Relaxed structures: amorphous Fe79B12Ta9

A learned potential made each cell by melting and quenching, and DFT then relaxed it at 0 K.

A cell of the glass, with its volume free (B11Fe77Ta9), relaxed in r2SCAN:
97
Lattice="10.4487 0 0 0 10.4487 0 0 0 10.4487" pbc="T T T"
Fe 4.516 1.271 0.057
Fe 9.534 7.462 0.053
Fe 10.398 9.982 0.106
Ta 7.541 1.059 0.249
Ta 6.552 7.63 0.199
Fe 2.019 0.68 0.329
Fe 4.297 3.729 0.329
Fe 1.715 7.239 0.281
Fe 8.142 5.288 0.706
Fe 6.559 3.321 0.785
B 2.013 9.186 0.975
Fe 5.636 9.855 1.142
Fe 8.958 3.099 1.398
B 3.512 10.233 1.373
Fe 5.692 5.598 1.521
Fe 8.212 9.203 1.534
Fe 0.842 2.535 1.813
Ta 2.474 4.978 1.833
Fe 3.8 8.143 1.79
Fe 3.143 2.058 1.927
Fe 0.209 6.28 1.92
Fe 9.567 0.739 2.012
Fe 5.461 1.836 2.226
Fe 8.278 6.951 2.338
Fe 0.129 8.665 2.307
B 7.507 2.087 2.46
Fe 6.127 8.232 2.845
Fe 1.791 10.443 2.831
Fe 6.97 0.215 3.099
Fe 4.504 3.894 3.07
Fe 10.177 4.315 3.073
Ta 7.318 4.367 3.085
Fe 4.469 6.334 3.341
Fe 4.324 10.386 3.307
Fe 2.009 7.396 3.458
B 4.143 8.319 3.812
B 10.2 10.41 3.803
B 4.072 2.032 3.882
Fe 2.073 3.018 3.871
Fe 8.528 9.036 3.854
Ta 9.086 2.138 4.144
Ta 9.889 6.568 4.321
Fe 6.152 2.367 4.63
Fe 7.047 6.792 4.607
Fe 2.679 5.31 4.724
Fe 0.424 8.873 4.909
Fe 1.119 1.125 4.964
Fe 5.463 4.928 5.012
Fe 5.597 9.274 4.996
Fe 2.783 9.15 5.093
Fe 7.308 0.349 5.449
Fe 0.405 4.048 5.409
Fe 3.437 0.927 5.532
Fe 8.13 4.411 5.452
Fe 4.268 7.166 5.613
Fe 3.725 3.273 5.709
Fe 9.575 0.148 5.928
Fe 8.092 8.447 6.04
Fe 1.371 6.966 6.124
B 10.18 2.197 6.295
B 6.019 7.897 6.476
Fe 8.109 2.369 6.717
Fe 9.287 6.171 6.705
Fe 5.443 1.084 6.854
Fe 6.002 3.567 6.901
Fe 6.645 6.003 6.86
B 6.322 9.512 7.007
Fe 1.598 10.118 6.969
Fe 1.645 2.218 7.188
Fe 4.126 5.358 7.164
Fe 4.107 9.313 7.166
Fe 1.8 4.69 7.273
B 7.887 4.415 7.56
Fe 9.946 3.821 7.7
Fe 7.757 0.233 7.847
Ta 9.954 8.654 7.758
Fe 9.912 1.085 8.069
Fe 2.754 7.307 8.124
Fe 3.899 3.158 8.238
Fe 7.421 7.869 8.216
Fe 5.085 7.411 8.338
Fe 3.376 0.788 8.449
Fe 0.539 6.472 8.603
B 1.311 0.864 8.892
Fe 6.041 2.201 8.916
Fe 8.602 5.861 8.903
Fe 5.788 9.982 9.027
Fe 1.595 9.109 9.115
Ta 6.07 4.987 9.205
Fe 8.292 3.31 9.375
Fe 2.664 5.154 9.427
Fe 8.303 9.417 9.676
Fe 2.166 2.841 9.971
Fe 3.804 9.068 9.962
Fe 10.314 1.994 10.128
Ta 0.113 4.637 10.376
Fe 4.101 6.518 10.438

A cell of the glass, with its volume free (B13Fe80Ta9), relaxed in r2SCAN:
102
Lattice="10.5754 0 0 0 10.5754 0 0 0 10.5754" pbc="T T T"
Fe 4.41 0.083 0.215
Fe 10.553 4.151 0.228
Fe 3.027 8.335 0.213
Fe 2.662 4.284 0.373
Ta 1.546 10.552 0.354
B 1.472 2.422 0.523
Fe 8.319 3.026 0.468
Fe 4.368 6.369 0.541
Ta 5.839 4.302 0.6
Fe 9.718 6.547 0.592
Fe 9.597 10.014 0.683
Fe 7.087 7.058 0.895
Fe 6.331 1.792 1.018
B 8.431 1.031 1.115
Fe 7.104 9.899 1.145
Fe 3.702 2.343 1.228
B 8.233 5.1 1.21
Fe 0.913 8.118 1.501
Fe 5.052 8.576 1.633
Fe 10.345 1.697 1.728
Fe 1.135 5.753 2.035
Fe 9.129 8.332 2.16
Fe 2.134 1.177 2.44
Fe 1.555 3.496 2.364
Fe 9.636 3.944 2.422
Fe 2.876 9.475 2.41
Fe 3.913 4.809 2.575
Fe 3.156 7.16 2.631
Ta 5.046 0.42 2.805
Fe 7.139 4.395 2.822
Fe 5.905 6.613 2.922
Ta 7.768 2.043 3.143
Fe 5.231 2.902 3.142
Fe 8.815 6.095 3.142
Fe 0.596 9.906 3.137
Fe 6.949 8.761 3.173
Fe 8.997 10.551 3.299
B 5.518 4.804 3.927
Fe 0.396 7.304 3.879
Fe 3.04 2.615 4.095
Fe 4.662 8.896 4.196
Ta 0.324 2.096 4.292
Fe 0.214 4.803 4.292
Fe 2.41 5.46 4.348
B 7.663 7.244 4.322
Ta 2.717 0.03 4.732
Fe 8.685 3.928 4.79
Fe 4.488 6.592 4.794
Fe 9.017 8.661 4.801
Fe 6.973 10.456 4.806
Fe 6.88 5.63 5.173
Fe 2.271 8.059 5.187
Fe 4.868 1.436 5.271
Fe 4.283 4.162 5.296
Fe 8.861 1.533 5.438
Fe 6.561 3.239 5.501
Fe 9.18 6.376 5.741
Fe 6.302 8.007 5.678
Fe 0.258 10.072 5.809
B 0.171 7.896 5.923
B 5.454 10.089 6.078
B 8.593 10.215 6.126
Fe 0.966 6.006 6.23
Fe 2.182 3.726 6.52
Fe 10.185 4.019 6.602
Fe 3.306 6.1 6.682
Fe 6.833 1.223 6.831
Fe 4.09 8.767 6.81
B 2.161 9.63 6.811
B 8.301 2.849 6.851
Fe 2.827 1.016 7.018
Fe 0.583 1.93 7.122
Fe 5.481 5.229 7.137
Fe 4.5 2.798 7.244
Fe 7.912 4.812 7.219
B 5.331 7.288 7.492
Fe 9.488 8.719 7.465
Fe 7.06 9.493 7.46
Fe 9.158 0.814 7.694
Fe 7.534 7.106 7.653
Fe 1.525 7.894 7.695
Fe 4.966 0.38 8.067
B 1.973 5.778 8.166
Fe 0.806 10.422 8.247
Fe 6.659 3.285 8.54
Ta 10.078 6.091 8.455
Fe 9.217 3.297 8.738
Fe 1.149 3.921 8.753
Fe 3.64 7.075 8.776
Fe 3.032 9.74 8.83
Fe 3.825 4.565 8.917
Fe 2.478 1.919 9.204
B 9.556 9.998 9.214
Fe 6.001 6.113 9.253
Ta 7.44 0.653 9.556
Ta 5.61 8.662 9.574
Fe 4.894 2.239 9.673
Fe 0.342 8.422 9.7
Fe 10.346 1.566 9.838
Fe 8.103 5.254 9.771
Fe 8.328 8.272 9.761
Fe 1.633 6.309 10.184

A cell of the glass, with its volume free (B11Fe77Ta9), relaxed in r2SCAN:
97
Lattice="10.4433 0 0 0 10.4433 0 0 0 10.4433" pbc="T T T"
Fe 3.932 9.443 0.037
Fe 8.114 9.785 0.009
Fe 2.772 1.317 0.289
Fe 8.505 1.752 0.51
Ta 9.56 6.547 0.546
Fe 2.557 7.317 0.454
Fe 0.229 0.611 0.828
Fe 6.839 5.959 0.78
Fe 0.498 2.888 0.936
Fe 10.285 8.797 0.86
Fe 6.068 8.949 1.037
Fe 8.701 4.239 1.063
Fe 4.192 5.243 1.062
Ta 6.082 3.12 1.229
Fe 1.187 5.269 1.181
Fe 2.093 9.545 1.629
Fe 3.302 3.104 1.799
B 9.037 10.218 1.91
B 1.154 7.559 2.032
Fe 8.045 8.289 2.127
Ta 4.442 0.388 2.248
Fe 7.147 0.561 2.34
Fe 3.734 8.18 2.406
B 8.166 6.206 2.478
Fe 1.757 1.192 2.556
Fe 2.561 6.074 2.806
Fe 8.291 2.901 2.958
Fe 6.826 4.758 2.963
Ta 5.786 7.015 3.043
Fe 0.248 9.515 3.101
B 6.16 9.345 3.237
Ta 1.172 3.512 3.307
Fe 9.965 7.176 3.285
Fe 9.724 1.171 3.371
Fe 5.809 2.466 3.572
Fe 9.387 4.93 3.834
Ta 4.128 4.514 3.888
Fe 3.446 1.953 4.032
Fe 1.639 7.728 4.22
B 4.723 8.961 4.159
Ta 8.286 9.348 4.441
Fe 2.828 9.949 4.419
Fe 7.856 6.628 4.615
Fe 5.405 0.427 4.748
Fe 7.699 1.54 4.809
Fe 1.18 1.194 4.969
Fe 1.328 5.394 4.967
Fe 3.759 7.279 5.036
Fe 7.267 3.954 5.069
Fe 9.924 3.089 5.421
Fe 5.767 5.703 5.477
Fe 0.323 9.227 5.453
Fe 2.257 3.171 5.634
Fe 6.18 8.27 5.615
Fe 4.966 2.911 5.819
Fe 9.877 6.979 5.856
B 3.617 1.175 6.037
B 2.294 8.743 6.198
Fe 3.529 5.021 6.446
Fe 6.903 0.003 6.493
Ta 9.524 0.695 6.54
Fe 4.242 9.571 6.454
Fe 8.915 4.817 6.723
Fe 1.881 6.796 6.79
B 0.862 2.248 6.957
Fe 7.515 2.625 6.973
Fe 1.907 0.225 7.083
Fe 7.332 6.716 7.201
Fe 4.827 6.97 7.297
Fe 1.004 4.4 7.438
Fe 8.457 8.856 7.604
Fe 5.478 1.533 7.718
Fe 3.173 2.801 7.743
Fe 5.709 4.361 7.672
Fe 0.587 8.617 7.733
Fe 9.487 2.655 8.232
Fe 9.666 6.63 8.263
Fe 3.104 8.298 8.332
Ta 5.858 9.116 8.53
Fe 3.647 0.484 8.629
Fe 7.723 0.789 8.622
Fe 3.744 5.489 8.876
B 6.066 6.22 8.879
Fe 9.968 0.039 9.029
Fe 1.119 1.884 9.064
Fe 7.877 5.107 9.122
Fe 1.415 6.319 9.106
Fe 7.029 2.96 9.346
B 9.605 8.438 9.38
Fe 10.238 4.423 9.572
Fe 1.667 9.717 9.647
Fe 4.484 2.981 9.677
Fe 7.595 7.606 9.675
B 5.673 4.792 9.872
Fe 2.271 3.966 9.973
Fe 5.821 0.801 10.295
Fe 4.9 7.21 10.282

A cell of the glass, with its volume free (B13Fe81Ta9), relaxed in r2SCAN:
103
Lattice="10.6274 0 0 0 10.6274 0 0 0 10.6274" pbc="T T T"
Fe 2.535 3.658 0.025
Fe 7.971 6.783 0.029
Fe 10.586 8.895 0.068
B 0.515 4.961 0.177
Fe 6.31 8.683 0.179
Fe 3.919 8.061 0.299
Fe 8.073 2.199 0.444
Ta 1.682 6.938 0.393
Fe 0.264 3.01 0.56
B 6.011 2.808 0.747
Fe 6.493 0.355 0.795
Fe 7.351 4.487 0.803
Fe 4.196 1.66 0.907
Fe 3.689 5.607 1.132
Fe 2.098 9.668 1.084
Fe 10.452 0.506 1.322
Fe 9.769 5.899 1.335
Fe 8.621 8.816 1.476
Fe 4.311 9.798 2.009
Fe 1.706 1.962 2.314
Fe 3.819 3.443 2.262
Ta 1.425 4.712 2.316
Ta 9.352 3.052 2.427
Fe 5.674 4.775 2.393
Ta 5.275 7.297 2.425
B 5.656 0.586 2.534
Fe 8.259 0.491 2.604
Fe 7.661 6.452 2.649
Fe 6.524 2.389 2.659
Fe 2.825 7.686 2.664
Fe 6.677 9.328 2.731
Ta 0.362 7.698 2.939
B 9.989 9.789 3.1
Fe 3.902 1.236 3.391
Ta 1.905 10.082 3.613
Fe 9.737 5.423 3.657
Fe 3.625 5.566 3.741
Fe 10.287 1.015 3.928
Fe 7.535 4.252 3.897
Fe 8.756 8.167 3.935
Fe 0.288 3.217 4.351
Fe 2.738 3.246 4.383
Fe 4.274 9.009 4.443
Fe 6.08 0.399 4.48
Fe 8.063 2.052 4.65
Fe 1.368 5.411 4.714
Fe 6.52 8.029 4.757
Fe 5.262 3.154 4.867
Fe 5.776 5.666 4.863
Fe 8.255 10.277 5.027
Fe 2.096 7.695 5.21
Fe 8.07 6.099 5.282
Fe 10.604 9.606 5.32
Fe 1.63 1.26 5.429
Fe 10.287 6.97 5.508
Fe 4.092 0.927 5.722
Fe 9.845 4.487 6.033
Fe 3.63 4.828 6.117
Fe 9.858 1.796 6.444
B 3.268 2.721 6.355
Fe 7.405 3.696 6.366
Fe 4.406 7.239 6.357
Fe 1.367 3.537 6.516
B 6.545 6.847 6.502
Fe 8.256 8.217 6.526
Fe 5.719 9.483 6.507
Fe 2.76 9.651 6.463
Fe 6.776 1.224 6.801
Fe 1.621 6.016 6.939
B 0.854 10.584 7.061
Fe 8.938 10.318 7.383
Fe 5.003 2.778 7.53
B 2.606 7.771 7.463
Ta 0.167 8.316 7.56
Fe 5.609 5.269 7.712
B 9.069 3.543 7.784
Fe 2.259 1.412 7.865
Ta 8.591 5.911 7.854
Fe 4.461 0.36 7.984
Fe 3.032 3.827 8.279
Fe 6.542 7.46 8.465
Fe 8.509 1.711 8.611
Fe 0.296 2.669 8.593
Fe 4.484 8.504 8.565
Fe 7.133 3.564 8.73
Fe 6.698 10.059 8.744
B 1.61 7.023 8.761
Fe 1.002 4.915 8.883
Fe 3.535 6.176 8.866
Fe 0.04 0.204 8.976
Fe 8.649 8.504 9.144
Ta 2.208 9.451 9.087
B 3.826 2.039 9.41
Fe 5.989 1.66 9.508
B 6.941 5.384 9.502
Fe 10.208 6.655 9.606
Fe 9.23 4.22 9.918
Fe 4.923 3.957 10.043
B 9.883 1.641 10.165
Fe 4.369 10.396 10.246
Fe 1.945 1.196 10.334
Fe 5.467 6.385 10.394
Fe 8.565 10.576 10.352
